Relaxed structures from a DFT study of these cases:
- tetrakis(dimethylamido)hafnium adsorbed on a full inhibitor layer of chlorotrimethylsilane (bound by SiMe3Cl + H* → SiC3H9* + HCl; 2.5 per nm²) on amorphous HfO2 with 6.7 OH per nm²
- the reaction Hf(NMe2)4 → HfC8H24N4(H)* (in which the surface's O-H bond parts, with what it took from the surface in brackets; Hf(NMe2)4 = tetrakis(dimethylamido)hafnium) at a full inhibitor layer of chlorotrimethylsilane (bound by SiMe3Cl + H* → SiC3H9* + HCl; 2.5 per nm²) on amorphous HfO2 with 6.7 OH per nm²
- the reaction O-H* + Hf(NMe2)4 → O-Hf(NMe2)3* + HNMe2 (Hf(NMe2)4 = tetrakis(dimethylamido)hafnium) at a full inhibitor layer of chlorotrimethylsilane (bound by SiMe3Cl + H* → SiC3H9* + HCl; 2.5 per nm²) on amorphous HfO2 with 6.7 OH per nm²
- the reaction O-[C3H9Si]* + Hf(NMe2)4 → O-Hf(NMe2)3* + [C3H9Si]NMe2 (Hf(NMe2)4 = tetrakis(dimethylamido)hafnium) at a full inhibitor layer of chlorotrimethylsilane (bound by SiMe3Cl + H* → SiC3H9* + HCl; 2.5 per nm²) on amorphous HfO2 with 6.7 OH per nm²
- tetrakis(dimethylamido)hafnium adsorbed on a full inhibitor layer of chlorotrimethylsilane (bound by SiMe3Cl + H* → SiC3H9* + HCl; 2.5 per nm²), less one molecule per cell, on amorphous HfO2 with 6.7 OH per nm²
- the reaction O-H* + Hf(NMe2)4 → O-Hf(NMe2)3* + HNMe2 (Hf(NMe2)4 = tetrakis(dimethylamido)hafnium) at a full inhibitor layer of chlorotrimethylsilane (bound by SiMe3Cl + H* → SiC3H9* + HCl; 2.5 per nm²), less one molecule per cell, on amorphous HfO2 with 6.7 OH per nm²
- the reaction Hf(NMe2)4 → HfC8H24N4(H)* (in which the surface's O-H bond parts, with what it took from the surface in brackets; Hf(NMe2)4 = tetrakis(dimethylamido)hafnium) at a full inhibitor layer of chlorotrimethylsilane (bound by SiMe3Cl + H* → SiC3H9* + HCl; 2.5 per nm²), less one molecule per cell, on amorphous HfO2 with 6.7 OH per nm²
- the reaction O-[C3H9Si]* + Hf(NMe2)4 → O-Hf(NMe2)3* + [C3H9Si]NMe2 (Hf(NMe2)4 = tetrakis(dimethylamido)hafnium) at a full inhibitor layer of chlorotrimethylsilane (bound by SiMe3Cl + H* → SiC3H9* + HCl; 2.5 per nm²), less one molecule per cell, on amorphous HfO2 with 6.7 OH per nm²

They can include metastable forms and reference structures, such as a clean host or a free molecule. Learned potentials proposed many of the starting structures, and made any amorphous part.

A slab (C17H62Hf29N4O63Si3), relaxed in r2SCAN+rVV10 with the first 49 atoms held:
178
Lattice="11.0452 0 0 -0.3012 10.8186 0 0 0 32.5" pbc="T T F"
H 3.936 6.808 6
O 4.147 7.473 6.655
H 0.503 1.544 7.021
H 2.618 3.776 7.005
O 1.034 0.885 7.479
O 1.971 3.436 7.627
H 6.892 8.544 7.691
O 1.544 9.102 7.869
O 9.528 8.735 8.066
Hf 3.057 7.979 8.209
H 4.377 10.627 8.22
O 2.018 6.307 8.3
O 4.565 9.685 8.312
O 6.901 8.257 8.61
Hf -0.088 9.996 8.559
O 10.165 4.413 8.75
Hf 2.333 1.742 8.914
O 4.261 1.958 8.916
Hf 1.026 4.792 8.981
H 6.879 6.044 8.958
O 9.872 0.572 9.287
O 6.962 5.309 9.578
O 7.571 2.533 9.751
Hf 8.725 8.243 9.782
O 1.72 0.124 9.932
Hf 5.617 9.168 10.042
O 1.548 3.061 10.13
Hf 8.717 4.309 10.109
O 3.958 7.954 10.117
Hf 5.618 2.347 10.356
O 9.403 6.454 10.389
O 10.53 9.066 10.431
O 5.564 0.263 10.567
Hf 8.797 1.012 10.78
O 7.66 9.826 10.836
O 0.983 5.385 10.872
O 5.046 4.194 10.951
O 6.887 7.56 10.973
O 9.74 2.813 11.216
Hf 6.206 5.764 11.69
O 1.466 8.172 11.661
Hf 0.733 10.249 11.7
Hf -0.152 6.857 11.828
Hf 0.517 3.438 11.92
O 7.726 4.499 11.956
O 4.279 2.079 12.061
O 6.846 1.814 12.203
Hf 3.387 7.977 12.179
O 5.192 9.052 12.168
O 9.963 0.183 12.263
O 4.172 6.122 12.345
O 0.995 1.493 12.354
Hf 5.179 0.306 12.641
O 10.287 5.045 12.596
O 2.783 10.192 12.566
Hf 4.036 3.956 12.81
O 9.403 8.103 12.8
Hf 7.379 8.693 12.755
O 2.067 4.005 13.155
O 6.738 6.89 13.468
O 6.711 10.463 13.495
Hf 7.487 3.146 13.583
O 5.807 4.314 13.588
O 0.438 9.915 13.734
O 0.387 6.882 13.921
Hf 10.777 1.069 13.997
O -0.068 3.161 14.207
O 2.996 8.106 14.246
O 8.847 1.74 14.315
O 4.495 0.021 14.546
Hf 10.239 5.157 14.581
O 3.862 2.804 14.849
O 8.295 4.695 14.828
Hf 10.138 8.611 14.753
Hf 2.249 10.078 14.755
O 6.48 1.887 14.935
H 5.755 4.87 14.926
O 7.929 8.759 14.865
O 1.539 1.241 15.092
Hf 1.862 3.342 15.113
O 3.213 5.233 15.139
Hf 7.883 0.154 15.172
Hf 7.448 6.656 15.371
Hf 1.901 6.825 15.385
O 9.604 10.534 15.397
O 9.482 6.84 15.62
O 0.763 5.045 15.816
Hf 4.839 1.449 15.929
O 5.856 5.302 15.854
O 0.984 8.642 15.868
O 3.087 10.797 16.67
O 6.612 0.232 16.841
Hf 4.183 4.851 16.899
O 6.8 7.459 17.054
O 2.538 3.443 17.164
O 2.947 6.597 17.217
H 10.843 2.051 17.3
H 2.767 0.119 17.391
O 5.079 2.933 17.463
H 6.15 6.991 17.596
H 10.432 3.727 17.736
H 8.372 8.954 17.705
H 5.956 2.998 17.856
H 7.533 3.967 17.969
H 3.062 7.124 18.012
C 10.925 2.817 18.082
H 0.305 6.629 18.061
H 9.061 10.529 18.176
H 8.199 5.532 18.351
H 9.803 7.419 18.358
H 5.028 8.627 18.43
C 8.304 9.774 18.418
Si 6.612 10.548 18.407
Si 1.669 3.102 18.543
O 5.019 5.637 18.561
H 1.612 8.64 18.664
C 7.702 4.664 18.795
H 1.839 0.638 18.944
C 10.628 6.888 18.85
H 0.111 9.527 18.888
H 4.263 10.133 18.949
H 10.375 2.44 18.95
C 5.176 9.535 19.015
H 7.776 1.937 19.172
H 10.236 5.946 19.244
H 3.389 1.449 19.29
H 1.672 5.469 19.284
C 2.302 1.539 19.357
C 0.826 8.866 19.402
H 8.553 9.374 19.404
C 7.034 1.218 19.529
H 8.411 4.194 19.48
H 6.083 1.734 19.659
C 1.91 4.505 19.733
Si 6.17 5.302 19.681
H 7.14 7.571 19.918
N 0.187 7.667 19.908
H 2.946 4.54 20.077
H 5.321 9.261 20.061
H 1.287 9.431 20.22
H 2.04 1.552 20.419
H 7.358 0.891 20.523
H 4.928 3.285 20.508
H 1.274 4.393 20.615
C 6.691 6.843 20.597
C 5.492 4.107 20.953
H 5.838 7.312 21.093
H 2.854 6.913 21.235
H 10.088 3.816 21.35
H 9.225 5.36 21.352
H 7.428 6.608 21.37
H 9.748 9.928 21.372
H 6.293 3.674 21.557
H 4.817 4.638 21.632
H 3.6 8.485 21.558
Hf 0.153 7.316 21.923
H 8.101 9.485 21.855
C 9.825 4.687 21.976
C 3.078 7.638 22.03
C 9.138 9.587 22.214
N -0.052 5.368 22.486
H 3.788 7.155 22.72
N 1.867 8.057 22.71
N 9.643 8.34 22.747
H 1.091 3.615 22.799
H 9.168 4.325 22.783
H 9.142 10.382 22.975
C 0.755 4.52 23.331
H 2.615 9.932 23.34
H 7.794 7.763 23.602
H 1.641 5.058 23.673
C 2.13 9.03 23.744
C 8.853 7.892 23.876
H 0.199 4.181 24.218
H 9.224 6.935 24.25
H 1.198 9.332 24.224
H 2.799 8.626 24.519
H 8.886 8.614 24.705

A slab (C17H62Hf29N4O63Si3), relaxed in r2SCAN+rVV10 with the first 49 atoms held:
178
Lattice="11.0452 0 0 -0.3012 10.8186 0 0 0 32.5" pbc="T T F"
H 3.936 6.808 6
O 4.147 7.473 6.655
H 0.503 1.544 7.021
H 2.618 3.776 7.005
O 1.034 0.885 7.479
O 1.971 3.436 7.627
H 6.892 8.544 7.691
O 1.544 9.102 7.869
O 9.528 8.735 8.066
Hf 3.057 7.979 8.209
H 4.377 10.627 8.22
O 2.018 6.307 8.3
O 4.565 9.685 8.312
O 6.901 8.257 8.61
Hf -0.088 9.996 8.559
O 10.165 4.413 8.75
Hf 2.333 1.742 8.914
O 4.261 1.958 8.916
Hf 1.026 4.792 8.981
H 6.879 6.044 8.958
O 9.872 0.572 9.287
O 6.962 5.309 9.578
O 7.571 2.533 9.751
Hf 8.725 8.243 9.782
O 1.72 0.124 9.932
Hf 5.617 9.168 10.042
O 1.548 3.061 10.13
Hf 8.717 4.309 10.109
O 3.958 7.954 10.117
Hf 5.618 2.347 10.356
O 9.403 6.454 10.389
O 10.53 9.066 10.431
O 5.564 0.263 10.567
Hf 8.797 1.012 10.78
O 7.66 9.826 10.836
O 0.983 5.385 10.872
O 5.046 4.194 10.951
O 6.887 7.56 10.973
O 9.74 2.813 11.216
Hf 6.206 5.764 11.69
O 1.466 8.172 11.661
Hf 0.733 10.249 11.7
Hf -0.152 6.857 11.828
Hf 0.517 3.438 11.92
O 7.726 4.499 11.956
O 4.279 2.079 12.061
O 6.846 1.814 12.203
Hf 3.387 7.977 12.179
O 5.192 9.052 12.168
O 9.963 0.187 12.263
O 0.997 1.493 12.348
O 4.174 6.125 12.347
Hf 5.192 0.312 12.647
O 10.282 5.045 12.595
O 2.782 10.192 12.573
Hf 4.036 3.952 12.81
O 9.4 8.105 12.809
Hf 7.376 8.677 12.759
O 2.065 4.021 13.151
O 6.747 6.882 13.478
O 6.726 10.458 13.485
Hf 7.474 3.157 13.582
O 5.801 4.326 13.6
O 0.437 9.909 13.729
O 0.388 6.872 13.918
Hf 10.775 1.07 13.988
O -0.065 3.159 14.198
O 2.989 8.095 14.247
O 8.844 1.755 14.33
Hf 10.234 5.154 14.581
O 4.208 10.81 14.556
Hf 2.253 10.072 14.744
O 3.847 2.784 14.795
O 8.286 4.704 14.849
Hf 10.14 8.613 14.755
O 6.449 1.869 14.879
H 5.722 4.94 14.943
O 7.909 8.75 14.896
O 1.548 1.233 15.067
Hf 1.864 3.342 15.099
Hf 7.879 0.163 15.162
O 3.193 5.222 15.161
Hf 7.469 6.671 15.408
Hf 1.887 6.819 15.384
O 9.6 10.532 15.374
O 9.503 6.841 15.618
O 0.747 5.025 15.828
Hf 4.822 1.462 15.908
O 5.82 5.383 15.864
O 0.975 8.643 15.869
O 3.073 10.806 16.677
O 6.646 0.315 16.85
Hf 4.169 4.876 16.929
O 2.577 3.415 17.153
O 2.91 6.619 17.225
O 6.968 7.347 17.204
H 0.425 1.081 17.309
H 10.603 2.619 17.311
H 2.713 0.117 17.363
O 5.152 2.988 17.362
H 6.046 3.111 17.696
H 6.378 6.844 17.777
H 9.187 10.492 17.782
C 0.206 1.966 17.91
H 2.943 7.159 18.019
H 8.25 8.995 17.982
Si 7.135 0.104 18.432
C 8.434 9.991 18.395
H 7.95 2.461 18.531
Si 1.712 2.908 18.482
H 10.075 7.819 18.501
H 0.215 9.956 18.533
O 4.872 5.499 18.691
H 0.62 7.093 18.715
H 10.667 1.653 18.781
H 0.419 4.943 18.795
H 5.339 9.048 18.753
H 1.798 9.355 19.055
H 3.082 0.91 19.172
C 7.414 1.791 19.214
C 10.8 7.496 19.26
C 5.501 9.976 19.307
H 4.561 10.531 19.327
C 1.104 4.377 19.427
C 0.793 9.646 19.413
H 8.861 9.873 19.395
H 6.484 2.273 19.526
C 2.842 1.897 19.569
H 3.786 2.428 19.699
H 1.907 5.048 19.733
H 10.353 6.685 19.838
H 6.938 7.465 19.927
H 8.039 1.695 20.106
H 3.793 8.166 20.081
N 0.139 8.578 20.134
H 0.917 10.531 20.052
H 0.565 4.069 20.327
Si 4.966 5.959 20.258
H 5.768 9.724 20.337
H 2.637 6.867 20.395
H 7.427 5.864 20.47
H 2.399 1.753 20.558
C 6.671 6.645 20.597
C 3.641 7.233 20.628
H 5.367 3.684 21.207
H 3.661 4.127 21.344
H 2.897 10.229 21.314
C 4.681 4.511 21.409
H 7.844 10.797 21.529
H 6.744 7.008 21.627
H 8.191 9.063 21.552
H 3.638 7.49 21.692
Hf 0.012 8.891 22.14
C 8.241 9.98 22.149
H 4.846 4.827 22.443
H 1.265 6.334 22.357
C 2.932 10.212 22.404
H -0.05 5.162 22.487
N 9.593 10.237 22.595
H 3.845 9.667 22.693
H 3.355 0.43 22.756
H 9.683 1.518 22.765
C 0.387 6.057 22.953
N 10.479 7.148 23.012
N 1.746 9.598 22.953
H 7.548 9.857 22.998
H 8.778 5.938 23.338
C 9.983 0.641 23.361
H 11.007 0.805 23.702
C 9.306 6.799 23.777
H 8.609 7.638 23.815
H 0.746 5.767 23.952
H 9.329 0.617 24.245
C 1.823 9.498 24.399
H 2.679 8.885 24.723
H 9.561 6.526 24.813
H 0.917 9.036 24.809
H 1.931 10.486 24.87

A slab (C17H62Hf29N4O63Si3), relaxed in r2SCAN+rVV10 with the first 49 atoms held:
178
Lattice="11.0452 0 0 -0.3012 10.8186 0 0 0 32.5" pbc="T T F"
H 3.936 6.808 6
O 4.147 7.473 6.655
H 0.503 1.544 7.021
H 2.618 3.776 7.005
O 1.034 0.885 7.479
O 1.971 3.436 7.627
H 6.892 8.544 7.691
O 1.544 9.102 7.869
O 9.528 8.735 8.066
Hf 3.057 7.979 8.209
H 4.377 10.627 8.22
O 2.018 6.307 8.3
O 4.565 9.685 8.312
O 6.901 8.257 8.61
Hf -0.088 9.996 8.559
O 10.165 4.413 8.75
Hf 2.333 1.742 8.914
O 4.261 1.958 8.916
Hf 1.026 4.792 8.981
H 6.879 6.044 8.958
O 9.872 0.572 9.287
O 6.962 5.309 9.578
O 7.571 2.533 9.751
Hf 8.725 8.243 9.782
O 1.72 0.124 9.932
Hf 5.617 9.168 10.042
O 1.548 3.061 10.13
Hf 8.717 4.309 10.109
O 3.958 7.954 10.117
Hf 5.618 2.347 10.356
O 9.403 6.454 10.389
O 10.53 9.066 10.431
O 5.564 0.263 10.567
Hf 8.797 1.012 10.78
O 7.66 9.826 10.836
O 0.983 5.385 10.872
O 5.046 4.194 10.951
O 6.887 7.56 10.973
O 9.74 2.813 11.216
Hf 6.206 5.764 11.69
O 1.466 8.172 11.661
Hf 0.733 10.249 11.7
Hf -0.152 6.857 11.828
Hf 0.517 3.438 11.92
O 7.726 4.499 11.956
O 4.279 2.079 12.061
O 6.846 1.814 12.203
Hf 3.387 7.977 12.179
O 5.192 9.052 12.168
O 9.964 0.185 12.262
O 4.171 6.124 12.346
O 0.997 1.495 12.356
Hf 5.182 0.306 12.641
O 10.281 5.044 12.589
O 2.78 10.194 12.567
Hf 4.032 3.955 12.807
O 9.4 8.108 12.812
Hf 7.373 8.675 12.765
O 2.062 4.018 13.151
O 6.743 6.877 13.469
O 6.719 10.456 13.5
Hf 7.478 3.154 13.582
O 5.802 4.318 13.591
O 0.434 9.916 13.732
O 0.406 6.872 13.907
Hf 10.77 1.07 13.994
O -0.068 3.161 14.2
O 3.006 8.106 14.249
O 8.844 1.749 14.324
O 4.498 0.006 14.546
Hf 10.25 5.154 14.572
Hf 2.246 10.08 14.749
O 3.847 2.789 14.811
O 8.301 4.7 14.84
Hf 10.141 8.615 14.754
O 6.473 1.885 14.927
H 5.706 4.953 14.91
O 7.903 8.737 14.902
O 1.528 1.238 15.091
Hf 1.863 3.34 15.104
O 3.21 5.224 15.144
Hf 7.87 0.166 15.175
Hf 7.492 6.642 15.396
Hf 1.907 6.82 15.378
O 9.589 10.528 15.391
O 9.523 6.838 15.605
O 0.769 5.043 15.812
O 5.814 5.38 15.836
Hf 4.822 1.455 15.914
O 0.986 8.641 15.855
O 3.366 0.009 16.668
O 6.56 0.228 16.827
Hf 4.179 4.86 16.915
H 10.755 2.144 17.205
O 2.539 3.436 17.159
O 2.955 6.605 17.223
O 7.102 7.204 17.244
H 2.726 0.182 17.365
O 5.104 2.957 17.411
H 4.86 8.576 17.444
H 10.379 3.828 17.65
H 6.003 3.062 17.743
H 6.351 6.844 17.731
H 8.433 9.132 17.692
C 10.85 2.904 17.99
H 3.082 7.163 17.995
H -0.035 6.476 18.116
H 8.038 4.97 18.333
Si 6.352 10.319 18.332
H 1.319 8.499 18.397
C 5.002 9.036 18.423
Si 1.589 3.138 18.497
H 9.482 7.275 18.496
C 8.126 9.785 18.508
H 8.765 10.676 18.516
O 5.034 5.544 18.611
H 7.485 3.327 18.684
H -0.131 9.445 18.688
H 4.063 9.518 18.708
H 1.633 0.677 18.857
H 10.283 2.536 18.852
C 10.364 6.802 18.948
C 7.61 4.328 19.108
H 5.224 8.25 19.145
H 1.575 5.508 19.207
C 0.62 8.812 19.188
H 3.198 1.395 19.318
C 2.115 1.542 19.323
H 8.312 9.243 19.437
H 5.394 1.312 19.498
H 10.028 5.899 19.467
C 6.312 0.75 19.68
C 1.812 4.553 19.677
H 7.126 1.466 19.818
Si 6.075 5.153 19.817
H 8.362 4.216 19.895
N 0.02 7.679 19.864
H 1.168 9.433 19.905
H 2.842 4.6 20.037
H 7.295 7.308 20.062
H 1.79 1.541 20.368
H 1.161 4.451 20.548
H 6.183 0.218 20.629
H 4.751 3.186 20.608
C 6.672 6.687 20.709
C 5.246 4.041 21.073
H 5.84 7.294 21.076
H 3.563 8.604 21.127
H 2.832 6.994 21.214
H 9.701 10.038 21.281
H 7.271 6.407 21.581
H 10.224 3.917 21.706
H 4.498 4.59 21.652
H 5.984 3.649 21.779
H 9.258 5.399 21.797
C 3.074 7.888 21.807
Hf 0.169 7.506 21.892
H 8.08 9.613 21.855
C 9.13 9.739 22.166
C 10.009 4.802 22.331
N 1.884 8.447 22.417
H 2.602 10.433 22.505
N 0.145 5.591 22.595
H 3.819 7.585 22.56
N 9.67 8.526 22.74
H 1.483 3.957 22.787
H 9.16 10.574 22.884
C 2.156 9.658 23.152
H 9.537 4.44 23.258
C 1.148 4.856 23.33
H 2.024 5.484 23.508
H 1.232 10.058 23.574
H 7.86 7.939 23.67
C 8.923 8.11 23.907
H 2.862 9.485 23.979
H 0.77 4.519 24.308
H 9.332 7.181 24.314
H 8.958 8.87 24.703

A slab (C9H38Hf28O63Si3), relaxed in r2SCAN+rVV10 with the first 49 atoms held:
141
Lattice="11.0452 0 0 -0.3012 10.8186 0 0 0 30" pbc="T T F"
H 3.936 6.808 6
O 4.147 7.473 6.655
H 0.503 1.544 7.021
H 2.618 3.776 7.005
O 1.034 0.885 7.479
O 1.971 3.436 7.627
H 6.892 8.544 7.691
O 1.544 9.102 7.87
O 9.528 8.735 8.066
Hf 3.057 7.979 8.209
H 4.377 10.627 8.22
O 2.018 6.307 8.3
O 4.565 9.685 8.312
O 6.901 8.257 8.61
Hf -0.088 9.996 8.559
O 10.165 4.413 8.75
Hf 2.333 1.742 8.914
O 4.261 1.958 8.916
Hf 1.026 4.792 8.981
H 6.879 6.044 8.958
O 9.872 0.572 9.287
O 6.962 5.309 9.578
O 7.571 2.533 9.751
Hf 8.725 8.243 9.782
O 1.72 0.124 9.932
Hf 5.617 9.168 10.042
O 1.548 3.061 10.13
Hf 8.717 4.309 10.109
O 3.958 7.954 10.117
Hf 5.618 2.347 10.356
O 9.403 6.454 10.389
O 10.53 9.066 10.431
O 5.564 0.263 10.567
Hf 8.797 1.012 10.78
O 7.66 9.826 10.836
O 0.983 5.385 10.872
O 5.046 4.194 10.951
O 6.887 7.56 10.973
O 9.74 2.813 11.216
Hf 6.206 5.764 11.69
O 1.466 8.172 11.661
Hf 0.733 10.249 11.7
Hf -0.152 6.857 11.828
Hf 0.517 3.438 11.92
O 7.726 4.499 11.956
O 4.279 2.079 12.061
O 6.846 1.814 12.203
Hf 3.387 7.977 12.179
O 5.192 9.052 12.168
O 9.965 0.184 12.262
O 0.997 1.492 12.349
O 4.173 6.123 12.346
Hf 5.185 0.307 12.645
O 10.282 5.044 12.592
O 2.784 10.194 12.572
Hf 4.038 3.955 12.809
O 9.401 8.105 12.805
Hf 7.377 8.682 12.758
O 2.069 4.011 13.151
O 6.74 6.884 13.475
O 6.72 10.459 13.486
Hf 7.481 3.151 13.582
O 5.803 4.317 13.599
O 0.44 9.911 13.731
O 0.387 6.876 13.915
Hf 10.778 1.069 13.99
O -0.064 3.16 14.197
O 2.994 8.102 14.245
O 8.85 1.749 14.316
O 4.506 0.003 14.557
Hf 10.234 5.156 14.576
O 3.855 2.79 14.836
O 8.289 4.7 14.842
Hf 10.14 8.611 14.755
Hf 2.252 10.078 14.753
O 6.471 1.875 14.91
O 7.916 8.752 14.884
H 5.731 4.904 14.951
O 1.546 1.235 15.077
Hf 1.862 3.343 15.104
Hf 7.889 0.156 15.161
O 3.2 5.223 15.15
Hf 7.46 6.662 15.396
Hf 1.893 6.821 15.376
O 9.605 10.531 15.386
O 9.495 6.839 15.614
O 0.749 5.035 15.818
Hf 4.839 1.457 15.921
O 5.83 5.344 15.872
O 0.981 8.641 15.867
O 3.083 10.816 16.685
O 6.669 0.258 16.85
Hf 4.164 4.862 16.925
O 2.53 3.444 17.165
O 2.91 6.61 17.215
O 6.906 7.378 17.155
H 0.125 1.405 17.265
H 10.395 3.002 17.252
H 2.743 0.159 17.383
O 5.109 2.96 17.416
H 6.327 6.868 17.733
H 5.979 3.072 17.812
C -0.047 2.312 17.85
H 2.946 7.136 18.016
H 8.352 8.893 18.005
H 9.201 10.459 18.043
Si 6.758 10.729 18.435
Si 1.543 3.085 18.457
C 8.405 9.865 18.5
H 5.222 8.831 18.566
H 10.398 2.031 18.722
H 0.65 5.36 18.728
O 4.88 5.527 18.666
H 7.834 2.254 18.841
H 4.438 10.308 19.148
C 5.369 9.735 19.16
H 2.232 0.819 19.273
C 7.212 1.527 19.375
C 1.167 4.653 19.381
H 3.509 2.016 19.538
H 8.685 9.694 19.544
C 2.428 1.856 19.56
H 6.236 1.973 19.572
H 2.08 5.133 19.739
H 7.037 7.449 19.873
H 7.621 5.807 20.088
H 0.533 4.456 20.249
Si 5.155 5.847 20.249
H 3.696 7.891 20.236
H 5.574 9.446 20.194
H 7.687 1.355 20.345
C 6.882 6.531 20.442
H 2.097 1.956 20.597
C 3.883 7.056 20.913
H 5.788 3.56 21.014
H 4.041 3.803 21.127
H 2.929 6.567 21.121
C 5.012 4.285 21.266
H 7.1 6.741 21.492
H 4.233 7.486 21.856
H 5.112 4.516 22.33

A slab (C9H38Hf28O63Si3), relaxed in r2SCAN+rVV10 with the first 49 atoms held:
141
Lattice="11.0452 0 0 -0.3012 10.8186 0 0 0 30" pbc="T T F"
H 3.936 6.808 6
O 4.147 7.473 6.655
H 0.503 1.544 7.021
H 2.618 3.776 7.005
O 1.034 0.885 7.479
O 1.971 3.436 7.627
H 6.892 8.544 7.691
O 1.544 9.102 7.87
O 9.528 8.735 8.066
Hf 3.057 7.979 8.209
H 4.377 10.627 8.22
O 2.018 6.307 8.3
O 4.565 9.685 8.312
O 6.901 8.257 8.61
Hf -0.088 9.996 8.559
O 10.165 4.413 8.75
Hf 2.333 1.742 8.914
O 4.261 1.958 8.916
Hf 1.026 4.792 8.981
H 6.879 6.044 8.958
O 9.872 0.572 9.287
O 6.962 5.309 9.578
O 7.571 2.533 9.751
Hf 8.725 8.243 9.782
O 1.72 0.124 9.932
Hf 5.617 9.168 10.042
O 1.548 3.061 10.13
Hf 8.717 4.309 10.109
O 3.958 7.954 10.117
Hf 5.618 2.347 10.356
O 9.403 6.454 10.389
O 10.53 9.066 10.431
O 5.564 0.263 10.567
Hf 8.797 1.012 10.78
O 7.66 9.826 10.836
O 0.983 5.385 10.872
O 5.046 4.194 10.951
O 6.887 7.56 10.973
O 9.74 2.813 11.216
Hf 6.206 5.764 11.69
O 1.466 8.172 11.661
Hf 0.733 10.249 11.7
Hf -0.152 6.857 11.828
Hf 0.517 3.438 11.92
O 7.726 4.499 11.956
O 4.279 2.079 12.061
O 6.846 1.814 12.203
Hf 3.387 7.977 12.179
O 5.192 9.052 12.168
O 9.96 0.182 12.265
O 0.992 1.492 12.349
O 4.172 6.121 12.345
Hf 5.176 0.305 12.643
O 10.288 5.044 12.596
O 2.784 10.195 12.567
Hf 4.037 3.958 12.811
O 9.403 8.102 12.799
Hf 7.379 8.695 12.753
O 2.068 4.002 13.154
O 6.738 6.892 13.468
O 6.707 10.463 13.495
Hf 7.49 3.144 13.582
O 5.809 4.311 13.587
O 0.439 9.914 13.733
O 0.384 6.883 13.921
Hf 10.777 1.069 13.994
O -0.067 3.161 14.206
O 2.995 8.108 14.244
O 8.849 1.738 14.313
O 4.497 0.021 14.555
Hf 10.237 5.16 14.581
O 8.295 4.695 14.828
Hf 10.137 8.611 14.752
Hf 2.248 10.082 14.758
O 6.483 1.885 14.939
O 3.863 2.802 14.853
H 5.763 4.863 14.927
O 7.933 8.763 14.861
O 1.544 1.241 15.081
Hf 1.861 3.343 15.11
O 3.215 5.235 15.13
Hf 7.889 0.149 15.172
Hf 7.444 6.662 15.373
Hf 1.899 6.827 15.381
O 9.61 10.533 15.399
O 9.481 6.842 15.624
O 0.762 5.044 15.816
Hf 4.844 1.454 15.932
O 5.861 5.3 15.853
O 0.987 8.645 15.87
O 3.372 0.003 16.682
O 6.647 0.216 16.849
Hf 4.181 4.86 16.894
O 6.761 7.478 17.032
O 2.54 3.456 17.168
O 2.926 6.594 17.214
H -0.014 1.652 17.251
H 2.733 0.158 17.383
O 5.104 2.956 17.45
H 10.378 3.303 17.4
H 6.126 7.002 17.584
H 6.002 3.042 17.788
C 10.951 2.524 17.909
H 8.325 8.782 17.946
H 3.036 7.132 18.001
H 7.636 4.11 18.111
H 9.106 10.374 18.119
Si 6.661 10.571 18.427
Si 1.58 3.118 18.487
O 5.012 5.664 18.546
C 8.317 9.718 18.503
H 8.238 5.681 18.59
H 5.065 8.671 18.571
H 10.37 2.211 18.783
H 0.917 5.447 18.931
H 4.292 10.221 18.916
C 7.724 4.79 18.964
H 7.896 1.968 19.052
C 5.195 9.627 19.077
H 1.984 0.762 19.229
H 3.466 1.728 19.333
C 7.145 1.293 19.469
C 2.385 1.748 19.484
C 1.412 4.664 19.51
H 8.567 9.498 19.545
H 6.212 1.845 19.588
H 8.38 4.314 19.698
Si 6.097 5.34 19.734
H 2.386 5.042 19.832
H 6.957 7.632 20.115
H 5.291 9.448 20.15
H 4.845 3.272 20.362
H 0.818 4.472 20.408
H 7.482 1.018 20.473
H 2.206 1.887 20.553
C 6.497 6.861 20.735
C 5.34 4.084 20.896
H 5.608 7.283 21.207
H 4.582 4.577 21.512
H 7.205 6.603 21.529
H 6.078 3.643 21.57
